Relaxed crystal structures

InS (P63/mmc), relaxed in rev-vdW-DF2:
{"group": "P6_3/mmc", "cell": {"a": 3.894, "c": 16.312}, "sites": [["In", "4f", "1/3", "2/3", 0.164], ["S", "4f", "1/3", "2/3", 0.5913]]}

AlSe (P63/mmc), relaxed in r2SCAN:
{"group": "P6_3/mmc", "cell": {"a": 3.756, "c": 17.031}, "sites": [["Al", "4f", "1/3", "2/3", 0.1743], ["Se", "4f", "1/3", "2/3", 0.6074]]}
